Relaxed surfaces of Sr3Al2O6 (P21212)

Miller indices refer to the conventional cell with roughly a = 11.2 Å, b = 8.0 Å, c = 11.3 Å. A slab's termination, or an adsorbate's site, needn't be the most stable one. Unless it was free, the lattice is the bulk crystal's, which may come from another functional.

A (100) slab (12 Al, 36 O and 18 Sr atoms), relaxed in r2SCAN:
66
Lattice="7.9657 0 0 0 11.2619 0 0 0 27.542" pbc="T T F"
O 0.505 2.794 7.585
O 3.628 2.831 7.93
Sr 6.331 2.853 8.389
Sr 3.667 0.208 8.493
Al 1.917 2.795 8.528
Sr 3.575 5.361 8.456
O 5.488 4.779 9.637
O 5.504 0.958 9.696
O 2.121 1.446 9.656
O 2.044 4.124 9.703
O 2.313 6.792 10.057
O 2.417 10.086 10.172
Sr 0.336 8.569 10.792
Al 1.72 0.284 10.889
Al 1.621 5.373 10.858
Al 6.252 0.11 11.048
Sr 3.888 2.782 10.979
Sr 3.873 8.338 11.061
O 0.038 11.219 11.146
Al 6.194 5.329 11.155
O 7.903 5.776 11.171
O 5.863 9.684 11.313
O 5.424 6.669 11.965
O 5.828 3.993 12.279
O 2.372 0.948 12.396
O 2.314 4.792 12.396
O 5.776 1.09 12.472
O 0.566 8.486 13.173
Al 6.006 2.622 13.361
O 3.577 8.731 13.415
Sr 6.019 8.414 13.565
Sr 0.08 0.091 13.703
Sr 4.256 5.477 13.767
Sr 0.273 5.785 13.775
Sr 4.063 11.171 13.839
Sr 2.036 2.848 13.977
O 7.56 2.53 14.127
Al 2.023 8.64 14.181
O 4.549 2.776 14.369
O 6.297 6.47 15.146
O 1.793 10.172 15.07
O 6.355 10.314 15.146
O 1.845 7.269 15.263
O 1.442 4.593 15.577
O 1.88 1.578 16.229
O 4.02 0.042 16.396
O 3.921 5.486 16.371
Al 2.212 5.933 16.387
Sr 7.855 2.924 16.481
Al 2.269 11.152 16.494
Sr 7.871 8.48 16.563
Al 5.604 5.889 16.684
Al 5.703 10.978 16.653
Sr 4.319 2.693 16.75
O 6.4 1.176 17.37
O 6.296 4.47 17.485
O 6.026 7.138 17.839
O 1.521 10.304 17.846
O 1.505 6.483 17.905
O 6.103 9.816 17.887
Al 5.899 8.467 19.014
Sr 7.65 11.053 19.049
Sr 7.558 5.901 19.086
Sr 2.349 8.409 19.153
O 7.611 8.431 19.612
O 4.488 8.468 19.957

A (101) slab (24 Al, 72 O and 36 Sr atoms), relaxed in r2SCAN with the first 60 atoms held:
132
Lattice="7.9657 0 0 0 15.9154 0 0 0 31.4829" pbc="T T F"
Sr 3.983 1.901 11.854
Sr 3.867 13.845 11.893
O 6.318 7.485 12.203
O 5.568 15.578 12.19
Al 5.975 11.68 13.412
Al 1.744 0.032 13.506
Al 5.974 3.639 13.495
Al 2.254 8.041 13.469
O 6.142 9.941 13.577
O 0 0.035 13.717
Al 6.221 0.246 13.72
Sr 1.98 4.021 13.742
Al 5.712 8.24 13.669
O 3.983 7.914 13.796
Sr 2.002 11.927 13.794
O 5.728 1.933 13.881
O 1.658 6.448 13.884
O 4.429 12.284 13.89
O 4.446 4.362 14.003
O 2.398 1.561 14.091
O 7.519 4.117 14.099
O 7.503 12.187 14.135
O 2.2 14.381 14.131
O 1.648 9.507 14.227
O 6.307 7.823 15.261
O 5.766 15.535 15.286
Sr 0.116 2.117 15.658
Sr 0 6.024 15.683
Sr 7.699 9.99 15.664
Sr 0 13.957 15.708
Sr 4.098 1.856 15.825
Sr 3.983 5.932 15.775
Sr 3.716 9.899 15.819
Sr 3.983 13.864 15.8
O 1.783 4.354 16.197
O 2.325 12.065 16.222
O 3.52 7.702 17.347
O 5.631 10.382 17.256
O 6.381 2.412 17.392
O 6.183 5.507 17.352
O 3.537 15.772 17.384
O 0.463 15.527 17.48
O 1.745 2.04 17.602
O 0.446 7.605 17.592
O 5.641 13.44 17.599
Sr 5.985 7.962 17.689
O 0 11.975 17.687
Sr 5.963 15.868 17.74
Al 2.238 3.727 17.763
O 3.983 3.938 17.766
Al 1.729 11.648 17.813
O 2.159 9.947 17.906
Al 1.991 0.334 17.988
Al 5.727 3.941 17.977
Al 6.236 11.848 18.014
Al 1.992 8.209 18.071
O 1.585 4.31 19.293
O 2.335 12.404 19.28
Sr 0 2.072 19.629
Sr 7.85 6.044 19.59
Sr 0.386 10.234 8.139
Sr 3.717 13.517 8.147
Sr 3.521 1.983 8.163
O 2.294 3.931 8.311
Sr 3.447 5.859 8.283
O 1.83 12.115 8.353
O 5.92 13.455 9.147
O 0.529 7.861 9.164
O 3.359 15.625 9.161
O 5.385 2.355 9.48
O 5.394 5.405 9.481
O 6.497 10.408 9.55
O 3.551 7.673 9.69
Sr 6.116 15.882 9.688
Sr 6.02 7.903 9.768
O 0.382 15.45 9.848
Al 1.56 3.618 9.898
Al 6.131 3.876 10.034
O 7.858 4.036 9.991
O 1.78 10.016 10.025
Al 2.285 11.657 9.997
Al 5.737 11.935 10.028
Al 1.918 0.195 10.147
O 2.106 1.942 10.083
Al 1.978 8.289 10.095
O 3.974 12.013 10.088
O 2.313 4.472 11.269
O 1.589 12.344 11.445
O 6.254 12.145 11.711
O 5.753 3.912 11.771
Sr 0.197 5.899 11.802
Sr 4.189 5.913 11.836
O 1.664 8.007 11.796
Sr 0.005 10.039 11.795
Sr 7.889 14.018 11.755
O 2.326 15.773 11.833
O 6.309 4.115 19.65
Sr 0.206 13.975 19.647
O 1.77 0.061 19.712
Sr 3.906 5.87 19.728
Sr 3.988 9.85 19.688
O 5.647 11.882 19.687
Sr 4.18 13.99 19.681
O 2.271 7.743 19.772
O 5.571 7.545 20.037
O 6.296 15.416 20.214
Al 5.901 3.778 21.336
Al 2.148 0.097 21.449
O 6.089 2.031 21.4
O 7.957 7.876 21.395
Al 5.96 11.6 21.388
Al 1.754 7.953 21.455
Al 6.268 8.231 21.486
O 5.763 9.873 21.458
O 3.875 15.852 21.491
Al 5.543 0.356 21.585
O 4.364 4.438 21.635
Sr 2.037 11.986 21.715
Sr 2.133 4.007 21.795
O 7.533 12.215 21.793
O 2.514 9.481 21.933
O 1.402 1.618 22.003
O 1.411 14.484 22.001
O 7.342 4.264 22.322
O 1.937 6.433 22.336
O 4.511 12.028 22.319
O 5.813 7.774 23.13
O 6.277 0.042 23.172
Sr 7.43 14.029 23.2
Sr 7.504 1.99 23.319
Sr 7.699 6.372 23.336
Sr 4.369 9.655 23.344

A (110) slab (24 Al, 72 O and 36 Sr atoms), relaxed in r2SCAN with the first 56 atoms held:
132
Lattice="11.2619 0 0 0 13.7812 0 0 0 28.4046" pbc="T T F"
O 9.985 2.483 11.934
O 8.352 4.694 11.938
O 7.159 2.29 11.973
O 4.871 9.408 12.029
O 0.865 9.373 12.131
Al 5.889 1.115 12.28
Al 11.065 1.132 12.286
O 1.353 1.938 12.274
O 4.469 2.138 12.285
Sr 5.718 4.424 12.371
Al 5.372 7.775 12.443
O 8.594 10.949 12.409
Sr 0.151 4.503 12.5
Al 0.197 7.775 12.461
Sr 11.11 11.527 12.688
O 2.909 12.12 12.694
Sr 5.544 11.622 12.806
O 2.668 4.574 13.138
O 9.909 7.496 13.217
O 6.792 7.44 13.409
O 4.103 7.096 13.45
O 1.277 6.995 13.619
O 6.391 0.182 13.682
O 10.397 0.29 13.683
Al 2.757 6.092 13.957
Sr 2.898 2.302 14.2
Sr 8.576 2.302 14.2
Sr 8.41 5.772 14.196
Sr 2.686 9.193 14.2
Sr 8.364 9.193 14.2
Sr 8.41 12.613 14.204
Al 2.757 12.293 14.444
O 10.397 4.314 14.717
O 6.391 4.422 14.718
O 1.277 11.39 14.782
O 6.792 10.945 14.991
O 4.103 11.29 14.95
O 9.909 10.889 15.183
O 2.668 0.03 15.263
Sr 5.544 6.763 15.594
O 2.909 6.265 15.707
Sr 11.11 6.858 15.712
Sr 0.151 0.101 15.901
Al 0.197 10.61 15.939
Sr 5.718 0.181 16.03
O 8.594 7.436 15.991
Al 5.372 10.611 15.957
O 4.469 2.467 16.116
O 1.353 2.667 16.127
Al 5.889 3.489 16.121
Al 11.065 3.472 16.114
O 0.865 9.012 16.27
O 7.159 2.314 16.427
O 4.871 8.978 16.372
O 9.985 2.121 16.466
O 8.352 13.691 16.462
Sr 3 11.642 7.875
Sr 8.501 4.786 8.046
O 6.145 0.046 8.341
O 10.718 13.667 8.326
O 1.418 6.733 8.475
Al 2.729 7.771 8.509
O 2.299 9.426 8.55
O 6.951 6.245 8.678
O 4.345 7.322 8.7
O 9.952 6.345 8.811
Sr 8.48 0.278 9.011
Sr 5.163 2.06 9.239
O 2.821 1.79 9.343
Sr 0.429 1.986 9.265
O 8.516 2.764 9.434
Al 5.42 6.079 9.45
Sr 10.873 8.868 9.355
O 4.722 11.341 9.402
Al 0.238 5.914 9.482
Sr 6.029 9.165 9.594
O 1.719 12.179 9.632
Al 0.034 12.645 9.612
Al 5.884 12.651 9.603
O 4.905 4.463 9.865
O 0.603 4.291 9.954
O 7.436 11.899 9.967
O 8.438 9.195 10.051
O 10.296 11.255 10.072
Al 8.652 10.83 10.665
Sr 2.819 3.712 10.841
Sr 8.426 6.889 10.875
Sr 2.803 10.365 10.922
O 0.116 6.903 10.955
O 5.764 6.913 10.981
O 5.456 13.683 11.017
O 11.209 13.734 11.01
Sr 2.796 0.22 11.18
Al 8.521 3.11 11.168
Al 8.502 1.533 17.242
Sr 8.412 11.461 17.346
Sr 2.818 1.195 17.356
O 5.497 4.579 17.43
O 11.133 4.582 17.445
O 0.21 11.605 17.408
O 5.686 11.579 17.394
Sr 2.829 8.003 17.466
Sr 2.793 4.683 17.698
Al 8.48 7.624 17.756
O 7.112 6.719 18.365
O 1.311 6.624 18.536
O 9.894 6.919 18.52
O 8.289 9.248 18.515
O 0.715 0.286 18.727
O 4.445 6.822 18.686
Sr 5.706 8.905 18.744
Al 5.727 5.699 18.795
Al 11.167 5.709 18.826
Sr 0.088 9.034 18.844
O 4.785 0.074 18.905
O 8.513 2.213 18.855
Al 0.464 12.327 19.023
Al 5.636 12.302 19.019
Sr 5.642 2.525 19.098
Sr 10.977 2.489 19.056
O 3.094 2.595 19.246
O 2.405 9.406 19.339
Sr 8.447 4.71 19.446
O 7.294 12.207 19.506
Al 3.057 10.85 19.815
O 10.563 11.33 19.89
O 4.739 11.069 19.983
O 2.008 12.164 19.973
O 6.187 4.613 20.065
O 10.717 4.633 20.109
Sr 2.848 0.584 20.369
Sr 8.531 10.729 20.587
